Relaxed structures: amorphous SiO2/HfO2 with an oxide layer of 75% Nd and 25% V

Each slab has the added oxide between SiO2 below and HfO2 above. Learned potentials melted, quenched and relaxed it. DFT then relaxed only its middle, for up to 12 steps.

A slab (Hf24Nd6O110Si24V2), relaxed in r2SCAN:
166
Lattice="10.5 0 0 0 10.5 0 0 0 30" pbc="T T F"
O 7.79 6.24 5.477
O 4.939 6.402 5.529
O 10.41 6.859 5.468
O 6.233 4.165 5.702
O 9.533 4.225 5.808
O 0.733 9.463 5.839
O 2.525 7.428 5.852
O 2.498 0.951 6.017
Si 6.339 5.727 6.032
O 10.414 1.648 6.124
O 7.831 2.153 6.099
Si 9.263 5.832 6.06
Si 0.988 7.881 6.188
O 5.089 1.95 6.261
Si 1.001 0.464 6.465
Si 9.294 2.764 6.533
Si 6.422 2.822 6.57
Si 3.802 6.824 6.644
Si 3.625 1.691 6.929
O 2.949 3.075 7.416
O 6.349 5.993 7.639
O 4.55 7.909 7.609
O 3.467 5.588 7.678
O 9.305 6.053 7.684
O 0.857 7.606 7.79
O 1.061 4.887 8.027
O 0.977 0.293 8.071
O 7.126 8.416 8.114
O 3.947 0.714 8.162
O 9.174 3.035 8.157
O 6.599 3.22 8.157
Si 2.572 4.368 8.29
Si 5.906 7.375 8.344
Si 0.24 6.236 8.42
O 9.079 9.995 8.803
O 6.504 0.295 8.907
Si 7.905 3.385 9.134
Si 7.565 9.588 9.133
Si 0.093 10.291 9.325
Si 4.971 0.565 9.405
O 2.929 3.969 9.798
O 5.437 7.246 9.892
O 0.001 6.262 9.988
O 0.713 8.969 10.008
O 4.818 1.952 10.213
O 4.534 9.787 10.279
O 0.334 0.961 10.464
O 7.889 3.715 10.624
O 7.503 9.173 10.657
Si 3.795 3.059 10.872
O 3.002 7.837 10.947
Si 4.587 8.276 10.853
Si 1.584 8.547 11.301
O 2.594 2.093 11.553
Si 10.22 6.254 11.6
Si 1.415 1.015 11.689
O 4.671 4.031 11.751
O 8.719 6.536 12.037
O 0.764 7.435 12.149
O 1.891 9.991 12.054
O 0.206 4.783 12.153
O 5.194 8.133 12.325
Nd 6.708 4.571 12.769
Nd 7.615 8.565 12.77
O 0.5 1.519 13.002
O 9.694 9.612 13.525
Hf 10.282 3.587 13.609
O 6.553 2.611 13.988
Nd 4.381 6.804 14.044
O 6.997 10.394 14.023
Si 10.12 0.506 14.055
O 6.753 6.71 14.118
O 8.783 4.53 14.274
O 8.982 1.66 14.383
O 4.913 4.763 14.354
Si 7.292 1.322 14.622
O 1.282 3.978 14.777
O 0.583 0.505 15.418
O 1.999 6.508 15.396
O 3.095 1.733 15.826
Nd 8.194 6.203 15.833
Nd 5.189 3.247 15.914
Si 1.642 4.974 15.991
O 6.867 1.399 16.203
O 4.118 7.63 16.184
V 1.99 0.72 16.418
O 0.51 8.267 16.562
V 2.035 7.791 16.691
O 2.794 9.691 16.672
O 3.014 4.526 16.757
O 6.801 4.75 16.759
O 0.248 5.144 16.843
O 6.745 7.98 16.84
Si 5.268 7.62 17.286
Nd 6.973 10.365 17.926
O 1.618 1.065 18.145
O 2.18 6.75 18.088
O 5.135 6.303 18.3
O 4.844 0.953 18.379
O 8.967 0.977 18.404
O 8.556 6.136 18.43
O 4.895 8.755 18.462
O 8.593 3.607 18.643
O 5.069 3.68 18.561
O 8.814 8.876 18.584
O 1.585 3.917 18.824
Hf 6.911 4.825 18.777
Hf 10.204 4.833 18.785
Hf 3.399 4.88 18.792
O 1.612 9.085 18.835
Hf 3.388 10.192 18.929
Hf 10.329 10.128 19.005
O 6.865 1.115 20.009
Hf 5.136 2.202 20.046
O 0.033 6.391 20.022
Hf 8.562 7.544 20.033
Hf 8.606 2.159 20.069
Hf 1.687 7.545 20.147
Hf 1.601 2.376 20.158
Hf 5.209 7.519 20.201
O 3.235 1.103 20.335
O 3.371 6.335 20.262
O 6.821 6.279 20.254
O 10.499 1.073 20.395
O 3.405 3.618 20.535
O 6.821 3.573 20.527
O 6.842 8.768 20.54
O 10.316 3.609 20.567
O 10.323 8.841 20.629
O 3.474 8.898 20.58
O 1.619 2.444 22.227
O 5.117 2.443 22.227
O 8.618 2.443 22.228
O 1.616 7.693 22.228
O 5.119 7.693 22.23
O 8.618 7.693 22.23
O 1.622 4.969 22.42
O 5.118 4.968 22.424
O 8.619 4.967 22.427
O 1.619 10.219 22.423
O 5.121 10.218 22.423
O 8.618 10.217 22.427
Hf 3.369 3.854 22.712
Hf 6.867 3.855 22.712
Hf 10.37 3.855 22.711
Hf 3.369 9.105 22.712
Hf 6.869 9.104 22.717
Hf 10.369 9.104 22.715
Hf 1.62 1.191 23.81
Hf 5.12 1.189 23.81
Hf 8.619 1.19 23.812
Hf 1.62 6.439 23.81
Hf 5.118 6.439 23.813
Hf 8.62 6.439 23.813
O 3.37 0.042 24.237
O 6.868 0.042 24.241
O 10.37 0.042 24.237
O 3.369 2.482 24.183
O 6.865 2.481 24.183
O 10.37 2.481 24.181
O 3.37 5.292 24.239
O 6.867 5.293 24.237
O 10.372 5.289 24.236
O 3.365 7.732 24.182
O 6.868 7.732 24.188
O 10.369 7.729 24.185

A slab (Hf24Nd6O110Si24V2), relaxed in r2SCAN:
166
Lattice="10.5 0 0 0 10.5 0 0 0 29" pbc="T T F"
O 7.074 5.351 5.13
O 8.519 3.264 5.201
O 4.987 6.878 5.29
O 9.658 9.838 5.322
O 0.181 1.954 5.47
O 0.359 4.674 5.482
O 10.15 7.222 5.493
O 5.812 2.971 5.569
O 3.707 4.437 5.605
O 2.232 6.563 5.56
O 7.643 7.976 5.571
Si 7.146 3.866 5.799
Si 6.57 6.749 5.781
Si 9.993 3.36 5.893
Si 3.713 6.039 5.953
Si 9.18 8.419 5.998
Si 0.029 0.477 6.121
Si 0.732 6.16 6.062
O 3.584 1.677 6.213
Si 4.358 3.107 6.302
O 1.559 10.446 6.33
Si 2.772 0.63 7.172
O 7.267 3.893 7.424
O 6.54 6.491 7.369
O 9.819 3.483 7.504
O 9.779 0.637 7.566
O 3.912 6.239 7.557
O 9.44 8.628 7.617
O 0.684 6.24 7.692
O 3.672 9.899 7.774
O 4.418 3.445 7.873
O 2.139 1.494 8.4
Si 8.556 4.02 8.379
Si 5.299 6.483 8.381
Si 9.726 9.904 8.642
O 8.817 5.601 8.701
Si 10.323 6.116 9.042
O 5.211 8.009 8.972
Si 4.24 9.294 9.228
Si 4.402 3.879 9.415
O 5.283 5.277 9.497
O 0.538 10.332 9.598
O 8.485 3.119 9.703
O 8.497 9.768 9.684
Si 1.514 1.123 9.826
O 2.841 4.12 9.82
O 10.319 7.5 9.885
O 4.959 0.041 9.975
O 0.459 5.037 10.065
O 3.07 8.763 10.241
O 0.587 2.501 10.331
O 4.92 2.656 10.308
Si 1.523 4.029 10.712
O 2.726 1.154 10.855
Si 9.407 2.608 10.91
Si 4.412 1.236 10.982
O 8.985 1.137 11.317
Si 8.648 10.072 11.271
Si 10.47 7.664 11.493
O 9.938 9.191 11.848
Si 2.971 8.392 11.85
O 1.507 7.565 11.974
O 9.409 3.6 12.147
O 4.247 7.412 12.205
O 7.403 9.707 12.191
O 1.706 4.061 12.263
O 9.528 6.633 12.273
O 4.869 1.154 12.469
O 6.957 5.841 12.529
O 4.375 4.752 12.882
O 2.827 9.601 12.863
V 5.252 6.156 13.012
O 0.394 1.551 13.139
Si 8.299 6.384 13.339
V 10.123 2.886 13.693
Si 7.538 9.382 13.815
O 7.83 7.809 13.92
Nd 0.753 9.746 14.025
Hf 2.682 4.26 14.106
O 8.792 10.153 14.482
Nd 4.352 0.729 14.63
O 8.805 5.483 14.557
O 5.371 6.452 14.627
O 8.896 2.436 14.703
O 6.303 9.884 14.694
O 0.724 3.72 14.819
O 3.476 2.782 14.94
O 2.556 5.928 15.116
O 0.686 0.702 15.657
O 3.021 9.584 15.725
O 6.439 2.091 15.755
O 0.669 8.269 15.836
Nd 7.351 4.161 15.994
Hf 7.691 0.641 16.084
Nd 0.373 5.95 16.207
Nd 3.949 7.566 16.307
Hf 0.496 2.474 16.818
O 9.441 4.096 17.058
Hf 1.298 9.797 17.069
O 9.195 1.324 17.248
O 1.713 4.152 17.221
O 6.599 10.388 17.504
O 1.952 1.222 17.605
O 5.764 7.666 17.701
O 6.294 4.744 17.868
O 2.823 6.486 18.176
O 9.869 6.383 18.306
O 10.076 9.498 18.276
O 2.748 9.375 18.471
O 0.267 2.669 18.864
Hf 2.639 4.512 18.927
O 3.612 2.748 19.107
Hf 9.56 4.351 19.114
Hf 6.17 6.373 19.24
Hf 6.222 9.381 19.173
Hf 9.552 1.01 19.308
Hf 2.806 0.92 19.396
O 8.297 2.693 19.41
Hf 9.666 7.93 19.503
Nd 6.039 2.995 19.558
O 7.592 7.894 19.564
Hf 2.832 7.78 19.72
O 4.664 0.198 19.875
O 0.98 4.939 19.935
O 4.546 5.128 19.904
O 7.843 5.201 19.947
O 4.813 7.989 19.949
O 7.91 10.459 19.942
O 0.952 0.368 20.012
O 0.969 8.044 20.212
O 2.72 1.362 21.557
O 6.225 1.358 21.556
O 9.723 1.361 21.56
O 2.72 6.613 21.558
O 6.225 6.609 21.553
O 9.726 6.61 21.554
O 6.223 4.081 21.747
O 6.224 9.331 21.75
O 2.723 4.083 21.753
O 9.724 4.082 21.755
O 2.722 9.334 21.755
O 9.722 9.333 21.75
Hf 0.974 5.198 22.042
Hf 4.473 5.197 22.038
Hf 7.974 5.196 22.036
Hf 0.971 10.448 22.042
Hf 4.474 10.446 22.039
Hf 7.973 10.448 22.04
Hf 2.723 2.61 23.142
Hf 6.223 2.611 23.139
Hf 9.722 2.61 23.146
Hf 2.722 7.861 23.143
Hf 6.224 7.859 23.139
Hf 9.722 7.86 23.14
O 0.973 1.316 23.517
O 4.472 1.314 23.511
O 7.973 1.316 23.516
O 0.971 6.565 23.516
O 4.475 6.563 23.512
O 7.974 6.565 23.509
O 0.973 3.759 23.569
O 4.474 3.756 23.565
O 7.969 3.758 23.567
O 0.97 9.008 23.567
O 4.474 9.005 23.566
O 7.972 9.007 23.567

A slab (Hf24Nd6O110Si24V2), relaxed in r2SCAN:
166
Lattice="10.5 0 0 0 10.5 0 0 0 29" pbc="T T F"
O 1.726 0.815 5.099
O 8.563 4.352 5.153
O 8.873 7.211 5.232
O 9.904 9.843 5.221
O 4.494 1.259 5.298
O 7.326 1.817 5.423
O 9.898 2.016 5.457
O 2.766 3.223 5.481
O 5.592 3.574 5.705
Si 0.227 0.651 5.761
Si 2.967 1.622 5.792
Si 8.563 2.838 5.839
Si 8.208 5.837 5.809
O 6.58 5.995 5.762
Si 5.797 2.002 5.966
O 1.761 5.754 5.985
Si 9.53 8.482 6.048
Si 2.728 4.519 6.434
Si 5.654 4.928 6.57
O 0.451 7.987 6.602
O 4.114 5.325 6.696
Si 1.43 6.865 7.136
O 8.553 8.902 7.261
O 0.432 0.506 7.377
O 2.876 1.287 7.386
O 8.64 5.703 7.38
O 5.712 1.647 7.537
O 8.455 3.114 7.452
O 2.188 3.916 7.849
O 2.737 7.598 7.766
O 6.353 4.644 8.016
Si 7.969 4.474 8.226
Si 1.719 0.686 8.361
O 0.811 6.047 8.388
O 6.681 10.021 8.679
Si 8.082 9.222 8.759
O 2.726 9.988 8.831
Si 6.205 1.019 8.945
Si 1.688 4.847 9.127
Si 2.399 8.459 9.173
O 9.167 10.199 9.466
O 7.422 1.885 9.584
O 7.791 7.88 9.623
O 0.803 8.708 9.633
O 1.034 1.045 9.84
O 8.129 4.401 9.797
O 0.653 3.91 9.97
O 3.004 5.38 9.95
O 5.09 0.984 10.131
Si 0 9.944 10.283
O 5.448 6.866 10.451
O 3.13 7.876 10.462
Si 7.55 3.121 10.617
Si 3.908 6.477 10.858
O 3.241 2.525 10.989
Si 6.961 7.362 10.981
Si 1.92 1.606 11.278
O 6.04 3.173 11.29
Si 4.814 1.998 11.359
Si 10.409 3.75 11.439
O 8.888 2.901 11.552
O 7.578 6.138 11.784
O 10.354 10.138 11.829
O 2.344 0.213 11.901
O 0.768 2.434 12.049
O 7.027 8.704 11.951
O 10.377 5.105 12.191
O 3.855 6.011 12.411
O 4.702 1.67 12.913
O 1.567 8.042 12.922
V 1.385 9.646 13.11
Si 7.05 9.005 13.578
Nd 9.245 1.412 13.66
Nd 3.989 3.947 13.698
Nd 8.74 5.751 13.685
O 7.332 0.101 13.944
O 5.489 8.799 14.021
O 0.142 10.12 14.224
O 1.966 3.668 14.277
O 2.655 9.902 14.312
O 9.367 3.548 14.373
O 6.724 4.67 14.44
Nd 3.56 7.573 14.417
O 8.076 8.082 14.458
Nd 4.921 0.354 15.11
O 5.375 2.736 15.448
Hf 0.512 3.758 15.539
O 10.372 5.788 15.492
O 0.174 1.724 15.587
O 4.62 5.347 15.702
O 2.289 6.114 15.786
V 6.026 4.244 15.874
Hf 1.339 0.115 15.978
O 2.948 1.398 15.992
O 0.701 8.426 15.966
O 4.063 8.9 16.28
Si 0.885 6.85 16.381
Nd 8.844 8.718 16.782
O 7.244 4.189 17.084
O 7.619 0.139 17.446
O 1.787 3.723 17.404
O 10.255 0.111 17.469
Hf 3.304 5.302 17.568
O 10.119 6.76 17.598
O 7.482 7.007 17.585
O 9.695 3.534 17.676
O 1.985 7.172 17.814
O 2.262 10.325 17.843
Hf 3.46 2.004 17.869
O 4.429 3.708 17.91
O 4.983 0.792 17.998
Hf 8.965 1.649 18.045
Hf 8.628 5.336 18.127
Hf 3.557 8.627 18.148
O 4.564 6.697 18.329
Hf 6.474 0.042 19.18
Hf 0.851 3.604 19.28
Hf 6.343 7.217 19.273
O 10.231 8.761 19.326
O 5.117 8.96 19.294
Hf 0.861 10.367 19.322
Hf 0.74 7.059 19.416
O 10.365 1.728 19.457
O 7.701 1.642 19.603
O 2.408 1.969 19.606
O 2.306 5.222 19.56
O 10.17 5.258 19.582
O 7.492 5.521 19.709
O 7.553 8.831 19.691
O 2.265 8.754 19.811
O 1.16 0.069 21.379
O 6.409 0.07 21.385
O 1.163 3.569 21.378
O 6.413 3.569 21.384
O 1.161 7.07 21.38
O 6.41 7.071 21.384
O 3.688 0.07 21.579
O 8.937 0.071 21.582
O 3.691 3.57 21.578
O 8.94 3.571 21.581
O 3.689 7.069 21.578
O 8.938 7.073 21.582
Hf 2.577 1.82 21.862
Hf 7.827 1.821 21.87
Hf 2.579 5.318 21.863
Hf 7.828 5.321 21.868
Hf 2.576 8.819 21.863
Hf 7.825 8.821 21.871
Hf 5.16 0.069 22.969
Hf 10.414 0.07 22.966
Hf 5.163 3.569 22.968
Hf 10.415 3.57 22.966
Hf 5.161 7.069 22.969
Hf 10.414 7.07 22.966
O 1.209 1.821 23.334
O 6.457 1.819 23.341
O 1.209 5.318 23.334
O 6.458 5.319 23.339
O 1.209 8.82 23.337
O 6.457 8.82 23.344
O 4.016 1.821 23.392
O 9.268 1.821 23.395
O 4.017 5.32 23.392
O 9.27 5.322 23.394
O 4.016 8.82 23.39
O 9.269 8.822 23.395

A slab (Hf24Nd6O110Si24V2), relaxed in r2SCAN:
166
Lattice="10.5 0 0 0 10.5 0 0 0 30" pbc="T T F"
O 9.453 1.031 5.494
O 2.692 1.472 5.506
O 0.976 9.902 5.486
O 3.265 4.152 5.728
O 9.105 8.671 5.692
O 3.424 9.337 5.679
O 4.354 6.725 5.752
O 8.498 3.562 5.875
Si 9.963 10.041 6.005
O 0.69 3.065 6.124
Si 2.359 10.477 6.101
O 5.934 4.643 6.163
O 8.193 6.123 6.219
Si 9.647 2.476 6.288
Si 2.338 2.895 6.256
Si 4.397 5.188 6.367
Si 4.208 8.184 6.499
Si 7.524 4.675 6.603
Si 8.807 7.499 6.825
O 5.645 8.907 6.777
O 9.979 10.101 7.627
O 2.252 0.192 7.733
O 10.143 7.243 7.689
O 2.799 2.696 7.813
O 9.347 2.107 7.851
O 3.961 5.355 7.935
O 3.351 7.867 7.852
O 7.769 8.031 7.932
O 7.481 0.161 7.979
Si 6.704 9.219 7.962
O 7.533 4.379 8.19
Si 9.003 0.622 8.409
Si 2.952 1.328 8.677
Si 3.072 6.487 8.687
O 1.5 6.109 8.82
O 4.458 0.77 8.941
Si 10.463 6.555 9.106
O 5.999 9.22 9.448
O 9.353 5.487 9.486
Si 8.121 4.269 9.743
O 9.222 0.42 10.001
O 6.82 2.987 9.951
O 2.212 1.389 10.104
Si 5.006 10.305 10.096
O 3.619 6.796 10.184
O 9.284 3.234 10.339
O 0.088 7.644 10.32
O 4.107 3.081 10.599
O 3.724 9.521 10.671
Si 5.63 2.539 10.862
O 1.486 3.667 11.009
Si 2.656 2.561 11.127
O 5.594 0.903 11.192
O 7.534 5.019 11.181
Si 3.573 8.017 11.231
Si 10.457 3.224 11.404
Si 9.563 0.42 11.593
Si 0.539 8.145 11.765
O 0.004 1.713 11.97
O 2.15 8.022 12.015
O 10.479 9.627 12
O 4.917 7.877 12.116
O 5.921 3.171 12.392
O 8.257 0.485 12.525
O 10.196 4.291 12.633
Si 6.933 4.504 12.562
O 2.797 2.02 12.653
O 10.413 7.15 12.937
O 6.025 5.73 13.201
Si 5.625 7.336 13.442
V 0.198 5.575 13.663
O 7.769 3.861 13.793
Nd 6.777 1.287 13.855
O 6.753 8.266 14.071
O 4.423 0.298 14.231
O 1.777 5.48 14.243
V 3.14 1.548 14.315
O 4.398 7.211 14.532
O 3.752 2.896 15.093
O 9.766 5.479 15.051
O 1.861 0.929 15.163
Nd 4.942 4.957 15.294
Hf 4.054 9.11 15.458
O 8.267 1.887 15.624
O 2.208 8.606 15.747
Hf 8.154 4.109 15.821
O 7.141 5.854 15.971
Nd 7.93 8.015 16.098
O 6.27 3.387 16.248
O 6.75 10.312 16.173
Nd 1.765 6.467 16.387
Si 8.021 0.725 16.717
O 9.274 10.215 16.788
O 5.18 8.21 16.873
O 3.923 10.421 16.988
O 10.205 7.38 17.05
O 4.01 5.737 17.226
Nd 1.097 10.238 17.203
O 9.449 3.749 17.308
Hf 5.509 10.053 18.095
O 7.233 1.22 18.163
O 1.719 1.802 18.335
Nd 5.461 3.055 18.352
O 1.878 8.265 18.437
O 7.071 8.317 18.351
Hf 5.28 6.853 18.462
O 1.174 5.175 18.57
O 6.439 5.165 18.631
Hf 0.089 3.118 18.783
Hf 0.106 7.222 18.974
O 9.765 1.305 19.144
O 4.579 1.029 19.264
O 4.684 8.759 19.402
O 9.771 8.896 19.592
O 3.727 3.523 19.714
O 8.995 6.432 19.8
O 3.855 6.481 19.873
Hf 2.804 1.625 20.004
Hf 8.113 1.577 20.114
O 9.111 3.539 20.102
Hf 2.506 5.014 20.102
Hf 7.961 8.402 20.137
Hf 7.686 5.001 20.173
Hf 2.879 8.418 20.151
O 6.668 3.113 20.502
O 2.034 10.261 20.493
O 7.127 10.267 20.53
O 1.366 3.239 20.607
O 6.626 6.805 20.661
O 1.423 6.859 20.655
O 2.682 1.51 22.261
O 7.933 1.509 22.263
O 2.682 5.004 22.259
O 7.931 5.006 22.264
O 2.68 8.509 22.257
O 7.929 8.507 22.262
O 0.154 1.512 22.457
O 5.404 1.505 22.451
O 0.152 5.008 22.455
O 5.403 5.002 22.456
O 0.152 8.509 22.457
O 5.402 8.503 22.453
Hf 1.271 3.26 22.745
Hf 6.521 3.254 22.744
Hf 1.266 6.758 22.741
Hf 6.517 6.754 22.745
Hf 1.268 10.26 22.743
Hf 6.519 10.255 22.744
Hf 3.936 1.504 23.845
Hf 9.185 1.509 23.848
Hf 3.933 5.001 23.845
Hf 9.184 5.006 23.848
Hf 3.931 8.503 23.842
Hf 9.181 8.507 23.847
O 2.641 3.258 24.221
O 7.89 3.257 24.221
O 2.637 6.759 24.212
O 7.886 6.76 24.219
O 2.638 10.255 24.216
O 7.887 10.257 24.219
O 5.083 3.25 24.27
O 10.333 3.26 24.274
O 5.078 6.752 24.268
O 10.329 6.756 24.27
O 5.08 10.254 24.266
O 10.329 10.259 24.269

A slab (Hf24Nd6O110Si24V2), relaxed in r2SCAN:
166
Lattice="10.5 0 0 0 10.5 0 0 0 30" pbc="T T F"
O 9.097 1.572 5.445
O 8.231 4.339 5.534
O 7.171 6.848 5.535
O 8.261 9.441 5.591
O 0.413 10.182 5.835
Si 9.341 0.075 6.096
Si 8.939 3.014 6.237
O 5.529 4.785 6.206
Si 7.1 5.345 6.216
Si 7.196 8.347 6.223
O 5.653 8.899 6.241
O 3.192 10.084 6.186
O 5.599 0.946 6.42
O 10.487 3.394 6.748
O 2.897 3.779 6.659
Si 4.717 10.113 6.806
Si 1.708 10.411 6.818
O 1.726 1.472 7.257
O 7.702 2.66 7.261
Si 1.526 3.075 7.322
Si 4.393 4.19 7.264
Si 6.295 1.896 7.558
O 9.164 0.213 7.714
O 7.541 5.536 7.775
O 7.702 8.119 7.753
O 5.116 2.912 7.96
O 1.435 9.415 8.075
O 4.487 10.1 8.415
O 4.138 5.215 8.497
O 6.744 0.899 8.749
Si 7.386 6.855 8.719
O 1.603 3.578 8.855
Si 8.28 0.438 9.035
O 5.848 6.997 9.218
O 3.396 1.676 9.682
Si 1.403 9.254 9.664
Si 4.789 5.915 9.803
Si 3.982 0.168 9.853
O 8.781 1.756 9.869
O 8.291 9.631 9.913
O 1.198 7.704 10.02
O 8.251 7.009 10.062
Si 2.434 2.905 10.192
O 0.301 10.333 10.203
O 2.786 9.699 10.341
O 3.518 6.446 10.68
O 5.729 5.049 10.867
Si 1.833 6.6 11.036
Si 8.273 8.397 10.962
O 5.056 10.487 11.017
O 1.236 2.146 11.056
O 0.901 5.288 11.073
O 3.18 3.793 11.291
Si 8.274 1.991 11.383
Si 0.448 0.794 11.485
O 7.973 3.589 11.64
O 6.917 8.773 11.806
O 7.144 1.039 11.931
O 9.559 8.351 11.87
Si 6.778 4.665 12.073
Si 6.186 10.206 12.134
O 9.65 1.584 12.184
O 2.039 7.045 12.597
Nd 0.207 3.873 12.705
O 7.497 6.004 12.656
O 1.022 10.338 12.659
Nd 3.754 5.292 13.06
O 5.85 4.062 13.253
O 5.718 10.227 13.648
Nd 0.111 7.96 13.692
O 1.161 1.885 13.935
O 10.018 5.724 13.894
Si 7.28 6.758 14.118
O 5.68 6.938 14.248
Si 0.988 0.28 14.259
O 2.083 4.245 14.351
O 8.221 8.023 14.408
O 8.983 3.529 14.817
O 10.09 10.173 14.816
O 2.206 10.026 14.93
O 3.833 2.256 15.146
V 2.23 2.706 15.131
O 3.336 7.003 15.149
Si 9.309 5.067 15.206
O 7.742 5.663 15.3
Nd 6.668 3.317 15.397
Nd 4.387 10.426 15.448
V 4.736 6.794 15.948
O 5.09 5.088 16.084
Nd 8.117 9.693 16.056
O 6.234 1.264 16.271
O 5.695 8.615 16.329
O 1.346 2.186 16.396
O 10.206 5.484 16.436
O 9.186 7.972 17.697
O 4.231 6.882 17.813
O 9.71 0.11 17.928
O 7.075 3.607 17.914
O 4.491 10.479 17.949
O 4.607 3.381 18.074
O 9.812 3.377 18.073
O 1.442 7.047 18.121
O 1.729 10.439 18.138
O 1.828 3.616 18.219
Hf 0.482 5.128 18.222
O 6.8 6.881 18.18
O 7.059 10.293 18.196
Hf 5.766 1.671 18.285
Hf 0.537 1.758 18.369
Hf 5.701 8.672 18.403
Hf 0.404 8.847 18.438
Hf 5.702 5.161 18.484
Hf 8.409 3.504 19.532
O 9.449 5.433 19.512
Hf 8.367 7.167 19.495
Hf 3.201 3.45 19.633
Hf 2.972 6.969 19.555
Hf 3.132 10.468 19.602
Hf 8.455 0.026 19.662
O 4.308 1.651 19.818
O 4.241 5.285 19.779
O 9.564 1.73 19.891
O 7.035 1.775 19.929
O 4.253 8.707 19.87
O 1.782 1.735 20.021
O 9.618 8.821 20.006
O 6.959 5.09 20.056
O 1.733 5.31 20.07
O 1.739 8.716 20.062
O 7.022 8.702 20.068
O 2.903 3.483 21.711
O 8.153 3.477 21.716
O 2.902 6.981 21.715
O 8.152 6.981 21.715
O 2.901 10.479 21.71
O 8.153 10.487 21.716
O 0.375 3.482 21.907
O 5.625 3.48 21.909
O 0.374 6.982 21.909
O 5.626 6.981 21.91
O 0.374 10.481 21.905
O 5.625 10.482 21.905
Hf 1.489 1.732 22.191
Hf 6.743 1.731 22.202
Hf 1.49 5.232 22.197
Hf 6.739 5.23 22.199
Hf 1.49 8.732 22.195
Hf 6.74 8.733 22.197
Hf 4.153 3.479 23.297
Hf 9.405 3.48 23.3
Hf 4.154 6.98 23.299
Hf 9.405 6.981 23.299
Hf 4.153 10.48 23.295
Hf 9.406 10.481 23.3
O 0.053 1.73 23.72
O 2.859 1.732 23.665
O 5.301 1.729 23.724
O 8.11 1.734 23.679
O 0.052 5.231 23.723
O 2.859 5.232 23.672
O 5.301 5.23 23.723
O 8.11 5.232 23.672
O 0.052 8.731 23.723
O 2.859 8.735 23.67
O 5.3 8.731 23.721
O 8.11 8.735 23.67
